Relaxed crystal structures

Ga2ZrSn4O13 (P2/m), relaxed in HSE06:
{"group": "P2/m", "cell": {"a": 28.627, "b": 3.171, "c": 10.69, "beta": 97.67}, "sites": [["Sn", "1b", 0, 0.5, 0], ["Sn", "2m", 0.0362, 0, 0.3138], ["Sn", "2n", 0.0767, 0.5, 0.6249], ["Sn", "2m", 0.112, 0, 0.9389], ["Sn", "2n", 0.1482, 0.5, 0.2517], ["Sn", "2m", 0.1898, 0, 0.563], ["Sn", "2n", 0.2242, 0.5, 0.8788], ["Sn", "2m", 0.2598, 0, 0.1938], ["Sn", "1h", 0.5, 0.5, 0.5], ["Zr", "2n", 0.4242, 0.5, 0.8649], ["Zr", "2m", 0.461, 0, 0.1849], ["Ga", "2n", 0.2959, 0.5, 0.4886], ["Ga", "2m", 0.3181, 0, 0.7798], ["Ga", "2m", 0.392, 0, 0.5677], ["Ga", "2n", 0.364, 0.5, 0.2772], ["O", "2n", 0.0683, 0.5, 0.9595], ["O", "2m", 0.0606, 0, 0.5046], ["O", "2m", 0.0148, 0, 0.1214], ["O", "2n", 0.1454, 0.5, 0.5862], ["O", "2n", 0.0076, 0.5, 0.6636], ["O", "2m", 0.1326, 0, 0.1307], ["O", "2m", 0.0911, 0, 0.7467], ["O", "2n", 0.2154, 0.5, 0.2052], ["O", "2n", 0.08, 0.5, 0.2916], ["O", "2m", 0.2101, 0, 0.7575], ["O", "2m", 0.165, 0, 0.3721], ["O", "2n", 0.2912, 0.5, 0.8245], ["O", "2n", 0.1563, 0.5, 0.9189], ["O", "2m", 0.2827, 0, 0.3813], ["O", "2m", 0.2422, 0, -0.0013], ["O", "2n", 0.3056, 0.5, 0.1786], ["O", "2n", 0.2342, 0.5, 0.546], ["O", "2m", 0.3222, 0, 0.6085], ["O", "2n", 0.3641, 0.5, 0.4506], ["O", "2m", 0.3771, 0, 0.8733], ["O", "2m", 0.4546, 0, 0.517], ["O", "2n", 0.4048, 0.5, 0.6758], ["O", "2n", 0.4414, 0.5, 0.0656], ["O", "2m", 0.3917, 0, 0.2378], ["O", "2m", 0.5295, 0, 0.1409], ["O", "2n", 0.4772, 0.5, 0.3084]]}

Al2ZrSn4O13 (P2/m), relaxed in HSE06:
{"group": "P2/m", "cell": {"a": 28.216, "b": 3.147, "c": 10.652, "beta": 97.32}, "sites": [["Sn", "1b", 0, 0.5, 0], ["Sn", "2m", 0.0364, 0, 0.3142], ["Sn", "2n", 0.0786, 0.5, 0.6249], ["Sn", "2m", 0.1141, 0, 0.9394], ["Sn", "2n", 0.1504, 0.5, 0.2523], ["Sn", "2m", 0.1939, 0, 0.563], ["Sn", "2n", 0.2286, 0.5, 0.8801], ["Sn", "2m", 0.2642, 0, 0.1982], ["Sn", "1h", 0.5, 0.5, 0.5], ["Zr", "2n", 0.4237, 0.5, 0.8615], ["Zr", "2m", 0.4595, 0, 0.1838], ["Al", "2n", 0.2995, 0.5, 0.4891], ["Al", "2m", 0.3194, 0, 0.7733], ["Al", "2m", 0.3921, 0, 0.5689], ["Al", "2n", 0.3666, 0.5, 0.2857], ["O", "2n", 0.0695, 0.5, 0.9594], ["O", "2m", 0.0621, 0, 0.5045], ["O", "2m", 0.0149, 0, 0.1217], ["O", "2n", 0.1486, 0.5, 0.5864], ["O", "2n", 0.0081, 0.5, 0.6629], ["O", "2m", 0.1345, 0, 0.1312], ["O", "2m", 0.0932, 0, 0.7471], ["O", "2n", 0.2185, 0.5, 0.2047], ["O", "2n", 0.0811, 0.5, 0.2918], ["O", "2m", 0.2139, 0, 0.758], ["O", "2m", 0.1679, 0, 0.3728], ["O", "2n", 0.2949, 0.5, 0.813], ["O", "2n", 0.1595, 0.5, 0.9202], ["O", "2m", 0.2857, 0, 0.3873], ["O", "2m", 0.2481, 0, 1], ["O", "2n", 0.3109, 0.5, 0.1872], ["O", "2n", 0.2394, 0.5, 0.5452], ["O", "2m", 0.3253, 0, 0.6086], ["O", "2n", 0.365, 0.5, 0.4524], ["O", "2m", 0.3758, 0, 0.8663], ["O", "2m", 0.4534, 0, 0.5184], ["O", "2n", 0.4056, 0.5, 0.6719], ["O", "2n", 0.4383, 0.5, 0.0653], ["O", "2m", 0.3913, 0, 0.2504], ["O", "2m", 0.5287, 0, 0.1384], ["O", "2n", 0.4768, 0.5, 0.3081]]}

ZnZrSn5O13 (C2/m), relaxed in HSE06:
{"group": "C2/m", "cell": {"a": 25.457, "b": 3.203, "c": 15.285, "beta": 126.3}, "sites": [["Sn", "2a", 0, 0, 0], ["Sn", "2d", 0, 0.5, 0.5], ["Sn", "4i", 0.5739, 0, 0.8764], ["Sn", "4i", 0.0705, 0, 0.3715], ["Sn", "4i", 0.1439, 0, 0.7473], ["Sn", "4i", 0.7139, 0, 0.6177], ["Zr", "4i", 0.6458, 0, 0.2493], ["Zn", "4i", 0.2033, 0, 0.0937], ["O", "4i", 0.0385, 0, 0.9151], ["O", "4i", 0.5858, 0, 0.6515], ["O", "4i", 0.6588, 0, 0.0225], ["O", "4i", 0.4844, 0, 0.7223], ["O", "4i", 0.1169, 0, 0.2962], ["O", "4i", 0.0309, 0, 0.455], ["O", "4i", 0.1842, 0, 0.6627], ["O", "4i", 0.1005, 0, 0.825], ["O", "4i", 0.5602, 0, 0.0932], ["O", "4i", 0.7419, 0, 0.3998], ["O", "4i", 0.6302, 0, 0.4643], ["O", "4i", 0.1906, 0, 0.224], ["O", "4i", 0.703, 0, 0.8337]]}

InGaZrSn4O13 (C2/m), relaxed in HSE06:
{"group": "C2/m", "cell": {"a": 25.57, "b": 3.198, "c": 15.408, "beta": 126.85}, "sites": [["Sn", "2a", 0, 0, 0], ["Sn", "2d", 0, 0.5, 0.5], ["Sn", "4i", 0.5761, 0, 0.8778], ["Zr", "4i", 0.0714, 0, 0.3688], ["Sn", "4i", 0.145, 0, 0.748], ["Sn", "4i", 0.7145, 0, 0.6189], ["In", "4i", 0.6454, 0, 0.2499], ["Ga", "4i", 0.2036, 0, 0.1066], ["O", "4i", 0.0482, 0, 0.9259], ["O", "4i", 0.5868, 0, 0.6585], ["O", "4i", 0.6674, 0, 0.032], ["O", "4i", 0.4899, 0, 0.7259], ["O", "4i", 0.1144, 0, 0.2947], ["O", "4i", 0.031, 0, 0.4571], ["O", "4i", 0.1843, 0, 0.6662], ["O", "4i", 0.1109, 0, 0.8395], ["O", "4i", 0.5576, 0, 0.0907], ["O", "4i", 0.744, 0, 0.4003], ["O", "4i", 0.6293, 0, 0.4673], ["O", "4i", 0.1947, 0, 0.218], ["O", "4i", 0.7089, 0, 0.8389]]}

LuGaZrSn4O13 (C2/m), relaxed in HSE06:
{"group": "C2/m", "cell": {"a": 25.828, "b": 3.208, "c": 15.451, "beta": 127.01}, "sites": [["Sn", "2a", 0, 0, 0], ["Sn", "2d", 0, 0.5, 0.5], ["Sn", "4i", 0.5773, 0, 0.881], ["Zr", "4i", 0.069, 0, 0.3675], ["Sn", "4i", 0.144, 0, 0.749], ["Sn", "4i", 0.7104, 0, 0.6171], ["Lu", "4i", 0.6472, 0, 0.2547], ["Ga", "4i", 0.2058, 0, 0.1091], ["O", "4i", 0.0493, 0, 0.9284], ["O", "4i", 0.5861, 0, 0.6593], ["O", "4i", 0.6685, 0, 0.0345], ["O", "4i", 0.4913, 0, 0.729], ["O", "4i", 0.1162, 0, 0.3011], ["O", "4i", 0.0299, 0, 0.4563], ["O", "4i", 0.1817, 0, 0.666], ["O", "4i", 0.1111, 0, 0.8415], ["O", "4i", 0.5569, 0, 0.0918], ["O", "4i", 0.7501, 0, 0.405], ["O", "4i", 0.6252, 0, 0.4663], ["O", "4i", 0.198, 0, 0.2209], ["O", "4i", 0.7078, 0, 0.8393]]}

ZnZrSn5O13 (C2/m), relaxed in HSE06:
{"group": "C2/m", "cell": {"a": 45.502, "b": 3.201, "c": 6.771, "beta": 93.88}, "sites": [["Sn", "4i", 0.0371, 0, 0.767], ["Sn", "4i", 0.5369, 0, 0.2668], ["Sn", "4i", 0.611, 0, 0.8008], ["Sn", "4i", 0.1108, 0, 0.3012], ["Sn", "4i", 0.1853, 0, 0.8368], ["Zr", "4i", 0.6854, 0, 0.3367], ["Zn", "4i", 0.2475, 0, 0.1788], ["O", "4i", 0.0824, 0, 0.789], ["O", "4i", 0.9917, 0, 0.7457], ["O", "4i", 0.1558, 0, 0.3266], ["O", "4i", 0.0655, 0, 0.279], ["O", "4i", 0.2304, 0, 0.8739], ["O", "4i", 0.1399, 0, 0.8108], ["O", "4i", 0.5371, 0, 0.5733], ["O", "4i", 0.5369, 0, 0.9605], ["O", "4i", 0.611, 0, 0.1067], ["O", "4i", 0.6104, 0, 0.495], ["O", "4i", 0.6867, 0, 0.6446], ["O", "4i", 0.6846, 0, 0.028], ["O", "4i", 0.2146, 0, 0.3371]]}

CdZrSn5O13 (C2/m), relaxed in HSE06:
{"group": "C2/m", "cell": {"a": 46.183, "b": 3.209, "c": 6.771, "beta": 95.44}, "sites": [["Sn", "4i", 0.0365, 0, 0.7736], ["Sn", "4i", 0.5364, 0, 0.2736], ["Sn", "4i", 0.6094, 0, 0.8208], ["Sn", "4i", 0.1094, 0, 0.3206], ["Sn", "4i", 0.1826, 0, 0.8664], ["Zr", "4i", 0.6829, 0, 0.3681], ["Cd", "4i", 0.2485, 0, 0.2145], ["O", "4i", 0.0813, 0, 0.8024], ["O", "4i", 0.9918, 0, 0.7447], ["O", "4i", 0.154, 0, 0.3486], ["O", "4i", 0.0647, 0, 0.2919], ["O", "4i", 0.2264, 0, 0.8931], ["O", "4i", 0.1378, 0, 0.8396], ["O", "4i", 0.5365, 0, 0.58], ["O", "4i", 0.5365, 0, 0.9672], ["O", "4i", 0.6093, 0, 0.1266], ["O", "4i", 0.6093, 0, 0.5147], ["O", "4i", 0.6823, 0, 0.6734], ["O", "4i", 0.683, 0, 0.0607], ["O", "4i", 0.2125, 0, 0.3877]]}
